Relaxed surfaces of TiAl (P4/mmm)

Miller indices refer to the conventional cell with roughly a = 2.8 Å, c = 4.1 Å. A slab's termination, or an adsorbate's site, needn't be the most stable one. Unless it was free, the lattice is the bulk crystal's, which may come from another functional.

A (312) slab (26 Al and 26 Ti atoms), relaxed in r2SCAN:
52
Lattice="8.8867 0 0 1.7773 8.8916 0 0 0 24.4748" pbc="T T F"
Al 6.206 3.418 7.412
Al 2.651 7.864 7.412
Ti 7.922 1.12 7.492
Ti 4.368 5.565 7.492
Al 8.848 3.752 8.105
Al 5.294 8.197 8.105
Ti 1.679 1.467 8.243
Ti 7.011 5.913 8.243
Ti 4.466 1.819 8.967
Al 2.637 4.01 8.951
Ti 9.798 6.265 8.967
Al 7.969 8.456 8.951
Ti 7.104 2.151 9.79
Al 5.315 4.372 9.811
Ti 3.55 6.596 9.79
Al 10.647 8.817 9.811
Al 2.671 0.281 10.584
Ti 0.887 2.493 10.612
Al 8.003 4.727 10.584
Ti 6.219 6.939 10.612
Al 5.34 0.613 11.403
Ti 3.568 2.816 11.425
Al 1.785 5.059 11.403
Ti 8.9 7.262 11.425
Al 7.998 0.975 12.237
Ti 6.221 3.197 12.237
Al 4.443 5.42 12.237
Ti 2.666 7.643 12.237
Al 1.769 1.336 13.072
Ti 8.874 3.578 13.05
Al 7.101 5.782 13.072
Ti 5.319 8.024 13.05
Al 4.439 1.668 13.891
Ti 2.668 3.902 13.863
Al 9.771 6.114 13.891
Ti 8 8.348 13.863
Al 7.127 2.023 14.663
Ti 5.337 4.244 14.685
Al 3.572 6.469 14.663
Ti 1.782 8.69 14.685
Ti 2.644 0.13 15.508
Al 0.917 2.385 15.523
Ti 7.976 4.576 15.508
Al 6.249 6.831 15.523
Ti 5.43 0.482 16.232
Ti 1.876 4.928 16.232
Al 3.593 2.643 16.37
Al 8.925 7.089 16.37
Ti 8.074 0.83 16.983
Ti 4.519 5.275 16.983
Al 6.236 2.977 17.063
Al 2.681 7.422 17.063

A (321) slab (28 Al and 28 Ti atoms), relaxed in r2SCAN:
56
Lattice="7.4895 0 0 -1.8922 11.226 0 0 0 24.652" pbc="T T F"
Al 5.92 4.174 7.415
Al 4.974 9.787 7.415
Ti 6.293 1.311 7.464
Ti 5.347 6.924 7.464
Ti 3.273 3.504 8.147
Ti 2.327 9.117 8.147
Al 3.717 0.692 8.162
Al 2.771 6.305 8.162
Al 0.562 3.04 8.826
Al -0.384 8.653 8.826
Ti 1.044 0.234 8.871
Ti 0.098 5.847 8.871
Ti 5.364 2.496 9.646
Al 4.879 5.291 9.648
Ti 4.418 8.109 9.646
Al 3.933 10.904 9.648
Al 2.687 1.921 10.402
Ti 2.205 4.709 10.423
Al 1.741 7.534 10.402
Ti 1.259 10.322 10.423
Ti 0.014 1.403 11.171
Al -0.468 4.218 11.159
Ti -0.932 7.016 11.171
Al -1.414 9.831 11.159
Al 4.793 0.877 11.94
Ti 4.328 3.686 11.944
Al 3.847 6.49 11.94
Ti 3.382 9.299 11.944
Ti 2.107 0.357 12.708
Al 1.642 3.166 12.712
Ti 1.161 5.97 12.708
Al 0.696 8.779 12.712
Ti 6.421 2.64 13.481
Al 5.957 5.439 13.493
Ti 5.475 8.254 13.481
Al 5.011 11.052 13.493
Ti 3.284 4.947 14.229
Ti 2.338 10.56 14.229
Al 3.748 2.122 14.25
Al 2.802 7.735 14.25
Ti 1.071 1.548 15.006
Al 0.61 4.365 15.004
Ti 0.125 7.161 15.006
Al -0.336 9.978 15.004
Al 5.873 1.003 15.826
Ti 5.391 3.809 15.781
Al 4.927 6.616 15.826
Ti 4.445 9.422 15.781
Ti 3.162 0.539 16.505
Al 2.718 3.351 16.49
Ti 2.216 6.152 16.505
Al 1.772 8.964 16.49
Ti 0.142 2.733 17.188
Al -0.431 5.482 17.237
Ti -0.804 8.346 17.188
Al -1.377 11.095 17.237

A (211) slab (18 Al and 18 Ti atoms), relaxed in r2SCAN:
36
Lattice="4.9501 0 0 -1.4314 10.8269 0 0 0 24.3076" pbc="T T F"
Al 0.924 4.262 7.414
Al 2.683 9.675 7.414
Ti -0.066 1.564 7.46
Ti 1.693 6.977 7.46
Al 2.456 2.258 8.532
Ti 3.368 4.961 8.54
Al -0.735 7.672 8.532
Ti 0.177 10.374 8.54
Al 4.067 0.229 9.75
Ti 0.003 2.927 9.753
Al 0.876 5.643 9.75
Ti 1.762 8.34 9.753
Al 2.477 3.651 10.935
Al -0.714 9.065 10.935
Ti 1.584 0.931 10.952
Ti 3.343 6.344 10.952
Al 4.07 1.67 12.154
Ti 0 4.376 12.154
Al 0.88 7.083 12.154
Ti 1.759 9.79 12.154
Ti 1.607 2.409 13.355
Al 2.473 5.102 13.373
Ti 3.366 7.822 13.355
Al -0.718 10.515 13.373
Ti 3.188 0.412 14.554
Al 4.074 3.11 14.557
Ti -0.003 5.826 14.554
Al 0.883 8.524 14.557
Al 0.735 1.081 15.775
Ti 1.582 3.792 15.768
Al 2.494 6.495 15.775
Ti 3.342 9.206 15.768
Ti 3.257 1.776 16.848
Ti 0.066 7.189 16.848
Al 4.026 4.491 16.894
Al 0.835 9.904 16.894

A (213) slab (24 Al and 24 Ti atoms), relaxed in r2SCAN:
48
Lattice="7.4895 0 0 0.9461 9.316 0 0 0 24.8475" pbc="T T F"
Al 3.765 2.574 7.369
Al 7.983 7.232 7.369
Ti 5.339 0.257 7.451
Ti 2.067 4.915 7.451
Al 0.545 0.327 8.195
Al 4.763 4.985 8.195
Ti 6.406 2.639 8.345
Ti 3.134 7.297 8.345
Al 1.631 2.749 9.113
Al 5.849 7.407 9.113
Ti 3.29 0.411 9.235
Ti 7.508 5.069 9.235
Al 5.974 0.528 10.125
Ti 4.329 2.858 10.126
Al 2.702 5.186 10.125
Ti 1.058 7.516 10.126
Ti 1.152 0.668 11.004
Ti 5.37 5.326 11.004
Al 7.013 2.978 11.06
Al 3.741 7.636 11.06
Al 3.849 0.75 11.975
Ti 2.203 3.085 11.954
Al 0.578 5.408 11.975
Ti 6.421 7.743 11.954
Ti 6.558 0.85 12.893
Al 4.911 3.185 12.873
Ti 3.286 5.508 12.893
Al 1.64 7.843 12.873
Al 1.748 0.957 13.788
Ti 7.609 3.267 13.843
Al 5.966 5.615 13.788
Ti 4.337 7.925 13.843
Ti 4.431 1.077 14.721
Al 2.787 3.407 14.722
Ti 1.16 5.735 14.721
Al 7.005 8.065 14.722
Ti 5.47 3.524 15.612
Ti 2.199 8.182 15.612
Al 7.13 1.187 15.735
Al 3.858 5.845 15.735
Ti 2.355 1.296 16.502
Ti 6.573 5.954 16.502
Al 0.726 3.609 16.653
Al 4.944 8.267 16.653
Ti 3.422 3.678 17.397
Ti 7.64 8.336 17.397
Al 4.996 1.361 17.478
Al 1.724 6.019 17.478

A (302) slab (26 Al and 26 Ti atoms), relaxed in r2SCAN with the first 20 atoms held:
52
Lattice="5.6204 0 0 -2.8102 13.4553 0 0 0 25.3388" pbc="T T F"
Al -1.405 7.496 10.754
Al 1.405 7.496 10.754
Ti 0 5.057 11.18
Ti 2.81 5.057 11.18
Al 1.405 2.619 11.606
Al 4.215 2.619 11.606
Ti 0 0.181 12.031
Ti 2.81 0.181 12.031
Al -1.405 11.198 12.457
Al 1.405 11.198 12.457
Ti 0 8.76 12.882
Ti 2.81 8.76 12.882
Al 1.405 6.322 13.308
Al 4.215 6.322 13.308
Ti 0 3.883 13.733
Ti 2.81 3.883 13.733
Al 1.405 1.445 14.159
Al 4.215 1.445 14.159
Ti 0 12.462 14.584
Ti 2.81 12.462 14.584
Al -1.405 13.435 7.445
Al 1.405 13.435 7.445
Ti 0 11.088 7.892
Ti 2.81 11.088 7.892
Al -1.405 8.583 8.139
Al 1.405 8.583 8.139
Ti 0 6.195 8.729
Ti 2.811 6.195 8.729
Al 1.405 3.727 8.984
Al 4.215 3.727 8.984
Ti 0 1.307 9.463
Ti 2.81 1.307 9.463
Al -1.405 12.353 9.929
Al 1.405 12.353 9.929
Ti 0 9.906 10.334
Ti 2.81 9.906 10.334
Al -1.404 10.036 15.008
Al 1.407 10.036 15.008
Ti 0.004 7.616 15.438
Ti 2.815 7.616 15.438
Al 1.406 5.164 15.872
Al 4.216 5.164 15.872
Ti -0.002 2.739 16.223
Ti 2.808 2.739 16.223
Al 1.406 0.359 16.77
Al 4.216 0.359 16.77
Ti 0.001 11.342 17.032
Ti 2.811 11.342 17.032
Al -1.407 8.966 17.614
Al 1.403 8.966 17.614
Ti -0.005 6.536 17.82
Ti 2.805 6.536 17.82

A (203) slab (22 Al and 22 Ti atoms), relaxed in r2SCAN with the first 16 atoms held:
44
Lattice="5.6204 0 0 2.8102 11.7261 0 0 0 24.9544" pbc="T T F"
Ti 2.81 5.665 10.768
Ti 5.62 5.665 10.768
Al 4.215 8.091 11.256
Al 7.026 8.091 11.256
Ti 2.81 10.518 11.745
Ti 5.62 10.518 11.745
Al 1.405 1.218 12.233
Al 4.215 1.218 12.233
Ti 2.81 3.644 12.721
Ti 5.62 3.644 12.721
Al 4.215 6.071 13.21
Al 7.026 6.071 13.21
Ti 2.81 8.497 13.698
Ti 5.62 8.497 13.698
Al 4.215 10.923 14.186
Al 7.026 10.923 14.186
Al 1.405 0.511 7.394
Al 4.215 0.511 7.394
Ti 2.809 2.802 7.921
Ti 5.619 2.802 7.921
Al 1.404 5.227 8.243
Al 4.215 5.227 8.243
Ti 2.81 7.635 8.884
Ti 5.62 7.635 8.884
Al 4.215 10.07 9.219
Al 7.025 10.07 9.219
Ti 2.81 0.779 9.798
Ti 5.621 0.779 9.798
Al 1.404 3.246 10.29
Al 4.215 3.246 10.29
Ti 2.811 1.627 14.666
Ti 5.621 1.627 14.666
Al 1.403 4.05 15.158
Al 4.214 4.05 15.158
Ti 2.812 6.462 15.62
Ti 5.622 6.462 15.62
Al 4.216 8.942 16.23
Al 7.026 8.942 16.23
Ti 2.812 11.378 16.541
Ti 5.623 11.378 16.541
Al 1.406 2.078 17.172
Al 4.216 2.078 17.172
Ti 2.803 4.49 17.483
Ti 5.613 4.49 17.483

A (320) slab (28 Al and 28 Ti atoms), relaxed in r2SCAN:
56
Lattice="8.1502 0 0 4.0751 10.1324 0 0 0 25.6118" pbc="T T F"
Al 6.113 2.113 7.467
Ti 4.114 4.054 7.867
Ti 8.111 4.054 7.867
Al 6.113 5.924 8.194
Al 10.188 5.923 8.178
Ti 4.084 7.824 8.569
Ti 8.141 7.824 8.569
Al 6.113 9.719 8.93
Al 10.188 9.789 8.861
Ti 4.066 1.564 9.248
Ti 8.159 1.563 9.248
Al 2.038 3.539 9.655
Al 6.113 3.554 9.719
Ti 4.07 5.508 10.127
Ti 8.155 5.508 10.127
Al 6.113 7.434 10.479
Al 10.188 7.432 10.463
Ti 4.06 9.341 10.862
Ti 8.166 9.341 10.862
Al 2.038 1.151 11.201
Al 6.113 1.16 11.198
Ti 4.063 3.102 11.616
Ti 8.162 3.102 11.616
Al 2.037 5.067 12.043
Al 6.113 5.07 12.052
Ti 4.066 7.024 12.434
Ti 8.159 7.024 12.434
Al 6.113 8.959 12.803
Al 10.188 8.968 12.809
Ti 4.067 0.77 13.178
Ti 8.159 0.77 13.178
Al 2.038 2.727 13.569
Al 6.113 2.724 13.56
Ti 4.063 4.693 13.996
Ti 8.162 4.692 13.996
Al 6.113 6.634 14.414
Al 10.188 6.643 14.411
Ti 4.091 8.586 14.75
Ti 8.134 8.586 14.75
Al 2.038 0.362 15.149
Al 6.113 0.36 15.133
Ti 4.07 2.286 15.485
Ti 8.155 2.286 15.485
Al 6.113 4.24 15.893
Al 2.038 4.255 15.957
Ti 4.066 6.231 16.364
Ti 8.159 6.231 16.363
Al 10.188 8.208 16.682
Al 6.113 8.137 16.751
Ti 4.066 10.103 17.043
Ti 8.159 10.103 17.043
Al 2.037 1.871 17.434
Al 6.113 1.87 17.417
Ti 4.115 3.74 17.744
Ti 8.111 3.74 17.745
Al 6.113 5.681 18.145

A (320) slab (28 Al and 28 Ti atoms), relaxed in r2SCAN with the first 20 atoms held:
56
Lattice="8.1502 0 0 4.0751 10.1324 0 0 0 25.2221" pbc="T T F"
Ti 4.075 0.779 10.857
Ti 8.15 0.779 10.857
Al 2.038 2.728 11.247
Al 6.113 2.728 11.247
Ti 4.075 4.676 11.637
Ti 8.15 4.676 11.637
Al 6.113 6.625 12.026
Al 10.188 6.625 12.026
Ti 4.075 8.574 12.416
Ti 8.15 8.574 12.416
Al 2.038 0.39 12.806
Al 6.113 0.39 12.806
Ti 4.075 2.338 13.196
Ti 8.15 2.338 13.196
Al 2.038 4.287 13.585
Al 6.113 4.287 13.585
Ti 4.075 6.235 13.975
Ti 8.15 6.235 13.975
Al 6.113 8.184 14.365
Al 10.188 8.184 14.365
Al 2.038 3.687 7.473
Al 6.113 3.687 7.473
Ti 4.075 5.558 7.832
Ti 8.15 5.558 7.832
Al 6.113 7.472 8.166
Al 10.188 7.472 8.166
Ti 4.075 9.378 8.568
Ti 8.15 9.378 8.568
Al 2.038 1.206 8.882
Al 6.113 1.206 8.882
Ti 4.075 3.126 9.25
Ti 8.15 3.126 9.25
Al 6.113 5.114 9.713
Al 10.188 5.114 9.713
Ti 4.075 7.07 10.105
Ti 8.15 7.07 10.105
Al 6.113 8.991 10.457
Al 10.188 8.991 10.457
Ti 4.075 10.13 14.728
Ti 8.15 10.13 14.728
Al 2.038 1.898 15.134
Al 6.113 1.898 15.134
Ti 4.075 3.837 15.494
Ti 8.15 3.837 15.494
Al 6.113 5.823 15.939
Al 10.188 5.823 15.939
Ti 4.075 7.806 16.317
Ti 8.15 7.806 16.317
Al 6.113 9.722 16.679
Al 10.188 9.722 16.679
Ti 4.075 1.489 17.023
Ti 8.15 1.489 17.023
Al 2.038 3.373 17.419
Al 6.113 3.373 17.419
Ti 4.075 5.201 17.691
Ti 8.15 5.201 17.691
